Relaxed structures: Fm-3m Al(111) on R-3c Ba3W2O9(01-12)

11 cells of Al(111) on 1 of Ba3W2O9(01-12), with [2-31] along [01-1-1]; the film is strained by +2.5% and −2.8% in the plane and +0.4% along its normal. The learned potential PET-MAD placed the film on the substrate, for up to three pairs of terminations. DFT then relaxed up to 6 Å on each side of the interface, with the rest of the substrate held and the rest of the film rigid, and the same atoms of each slab alone.

The interface (Al66Ba24O72W16), relaxed in r2SCAN+rVV10:
178
Lattice="7.4355 0 0 0 10.1004 0 0 0 50.4" pbc="T T F"
O 0.381 1.061 7.486
O 4.097 3.995 7.483
O 5.286 6.638 8.29
O 1.572 8.513 8.289
Ba 5.264 1.65 8.482
Ba 1.543 3.405 8.48
W 0.996 0.012 8.815
W 4.714 5.038 8.816
O 2.638 0.845 9.077
O 6.358 4.207 9.076
O 2.86 5.703 9.272
O 6.577 9.451 9.27
Ba 0.081 6.855 10.045
Ba 3.799 8.298 10.044
O 0.157 1.526 10.14
O 3.875 3.525 10.137
O 4.876 5.76 10.816
O 1.159 9.39 10.816
O 5.101 0.82 10.99
O 1.382 4.233 10.988
W 6.721 0.026 11.245
W 3.002 5.028 11.244
Ba 2.436 1.629 11.848
Ba 6.155 3.424 11.849
O 2.516 6.691 11.801
O 6.231 8.463 11.798
O 7.344 0.786 12.759
O 3.624 4.264 12.759
O 7.287 5.863 12.899
O 3.57 9.287 12.899
Ba 4.75 6.717 13.747
Ba 1.032 8.433 13.747
O 4.693 1.64 13.787
O 0.975 3.41 13.787
W 4.206 0 14.39
W 0.488 5.05 14.39
O 2.296 0.737 14.746
O 6.014 4.313 14.746
O 2.079 5.877 14.661
O 5.797 9.274 14.661
Ba 7.015 1.716 15.538
Ba 3.297 3.334 15.538
O 7.015 6.524 15.538
O 3.297 8.627 15.538
O 4.298 0.737 16.33
O 0.58 4.313 16.33
O 4.515 5.877 16.416
O 0.797 9.274 16.416
W 2.388 0 16.687
W 6.106 5.05 16.687
O 1.901 1.64 17.29
O 5.619 3.41 17.29
Ba 1.844 6.717 17.33
Ba 5.562 8.433 17.33
O 6.742 5.863 18.178
O 3.025 9.287 18.178
O 6.712 0.813 18.326
O 2.994 4.237 18.326
Ba 4.175 1.667 19.174
Ba 0.457 3.383 19.174
O 4.117 6.69 19.214
O 0.4 8.461 19.214
W 7.348 0 19.817
W 3.63 5.05 19.817
O 1.504 0.827 20.087
O 5.222 4.223 20.087
O 1.721 5.787 20.173
O 5.439 9.364 20.173
O 6.439 1.474 20.965
O 2.722 3.576 20.965
Ba 6.439 6.766 20.965
Ba 2.722 8.384 20.965
O 3.94 0.827 21.843
O 0.222 4.223 21.843
O 3.723 5.787 21.757
O 0.005 9.364 21.757
W 5.531 0 22.114
W 1.813 5.05 22.114
O 1.326 6.69 22.717
O 5.044 8.461 22.717
Ba 1.269 1.667 22.757
Ba 4.986 3.383 22.757
O 6.166 0.819 23.598
O 2.453 4.245 23.608
O 6.023 5.807 23.84
O 2.415 9.255 23.783
O 3.522 1.631 24.642
Ba 7.304 8.462 24.647
O 7.241 3.418 24.704
Ba 3.585 6.708 24.659
W 6.774 5.059 25.322
W 3.053 10.09 25.258
O 0.921 5.92 25.472
O 4.663 9.296 25.519
O 1.134 0.712 25.601
O 4.846 4.209 25.827
Ba 5.915 1.766 26.436
Ba 2.203 3.294 26.406
O 5.812 6.541 26.437
O 2.189 8.625 26.465
O 3.152 0.763 27.181
O 6.958 4.423 27.223
O 7.104 9.298 27.356
O 3.35 5.732 27.511
W 1.27 0.083 27.591
W 5.045 5.056 27.678
O 0.686 1.684 28.074
Ba 0.82 6.713 28.139
Ba 4.536 8.53 28.15
O 4.778 3.516 28.683
O 5.673 6.07 29.116
O 1.793 9.357 29.152
Al 4.945 3.141 30.533
Al 5.689 5.969 30.992
Al 1.667 9.575 31.006
Al 4.364 0.472 31.289
Al 7.033 1.381 31.257
Al 2.297 2.258 31.284
Al 0.256 4.104 31.292
Al 3 4.978 31.335
Al 6.396 8.705 31.341
Al 3.684 7.756 31.448
Al 0.969 6.841 31.489
Al 6.076 4.374 33.531
Al 2.724 0.708 33.559
Al 5.441 1.653 33.559
Al 0.692 2.549 33.598
Al 3.421 3.437 33.588
Al 1.381 5.272 33.648
Al 4.093 6.198 33.621
Al 6.763 7.118 33.621
Al 4.783 9.006 33.636
Al 0.061 9.901 33.583
Al 2.067 8.089 33.652
Al 5.872 0.102 35.89
Al 1.141 1.02 35.89
Al 3.844 1.939 35.89
Al 6.548 2.857 35.89
Al 1.817 3.775 35.89
Al 4.52 4.693 35.89
Al 7.224 5.612 35.89
Al 2.493 6.53 35.89
Al 5.196 7.448 35.89
Al 0.465 8.366 35.89
Al 3.169 9.284 35.89
Al 4.295 0.408 38.196
Al 6.999 1.327 38.196
Al 2.267 2.245 38.196
Al 4.971 3.163 38.196
Al 0.239 4.081 38.196
Al 2.943 4.999 38.196
Al 5.647 5.918 38.196
Al 0.915 6.836 38.196
Al 3.619 7.754 38.196
Al 6.323 8.672 38.196
Al 1.591 9.591 38.196
Al 2.692 0.684 40.493
Al 5.395 1.602 40.493
Al 0.664 2.52 40.493
Al 3.368 3.438 40.493
Al 6.071 4.357 40.493
Al 1.34 5.275 40.493
Al 4.043 6.193 40.493
Al 6.747 7.111 40.493
Al 2.016 8.029 40.493
Al 4.719 8.948 40.493
Al 7.423 9.866 40.493
Al 5.832 0.053 42.816
Al 1.1 0.971 42.816
Al 3.804 1.89 42.816
Al 6.508 2.808 42.816
Al 1.776 3.726 42.816
Al 4.48 4.644 42.816
Al 7.184 5.562 42.816
Al 2.452 6.481 42.816
Al 5.156 7.399 42.816
Al 0.424 8.317 42.816
Al 3.128 9.235 42.816

The strained slab of Fm-3m Al(111) alone (Al66), relaxed in r2SCAN+rVV10:
66
Lattice="7.4355 0 0 0 10.1004 0 0 0 25.6" pbc="T T F"
Al 4.368 0.4 7.054
Al 7.071 1.318 7.054
Al 2.34 2.236 7.054
Al 5.043 3.154 7.055
Al 0.312 4.072 7.054
Al 3.016 4.991 7.054
Al 5.719 5.909 7.053
Al 0.988 6.827 7.053
Al 3.692 7.745 7.054
Al 6.396 8.664 7.054
Al 1.664 9.582 7.054
Al 2.743 0.69 9.371
Al 5.447 1.608 9.371
Al 0.715 2.526 9.371
Al 3.419 3.445 9.371
Al 6.123 4.363 9.371
Al 1.391 5.281 9.371
Al 4.095 6.199 9.371
Al 6.799 7.118 9.371
Al 2.067 8.036 9.371
Al 4.771 8.954 9.371
Al 0.039 9.872 9.371
Al 5.89 0.069 11.648
Al 1.159 0.987 11.648
Al 3.863 1.905 11.648
Al 6.566 2.823 11.648
Al 1.835 3.741 11.648
Al 4.538 4.66 11.648
Al 7.242 5.578 11.648
Al 2.511 6.496 11.648
Al 5.215 7.414 11.648
Al 0.483 8.333 11.648
Al 3.187 9.251 11.648
Al 4.313 0.375 13.953
Al 7.017 1.293 13.953
Al 2.285 2.211 13.953
Al 4.989 3.129 13.953
Al 0.258 4.048 13.953
Al 2.961 4.966 13.953
Al 5.665 5.884 13.953
Al 0.933 6.802 13.953
Al 3.637 7.721 13.953
Al 6.341 8.639 13.953
Al 1.609 9.557 13.953
Al 2.71 0.65 16.251
Al 5.413 1.568 16.251
Al 0.682 2.486 16.251
Al 3.386 3.405 16.251
Al 6.089 4.323 16.251
Al 1.358 5.241 16.251
Al 4.061 6.159 16.251
Al 6.765 7.078 16.251
Al 2.034 7.996 16.251
Al 4.737 8.914 16.251
Al 0.006 9.832 16.251
Al 5.85 0.02 18.573
Al 1.118 0.938 18.573
Al 3.822 1.856 18.573
Al 6.526 2.774 18.573
Al 1.794 3.692 18.573
Al 4.498 4.611 18.573
Al 7.202 5.529 18.573
Al 2.47 6.447 18.573
Al 5.174 7.365 18.573
Al 0.442 8.284 18.573
Al 3.146 9.202 18.573
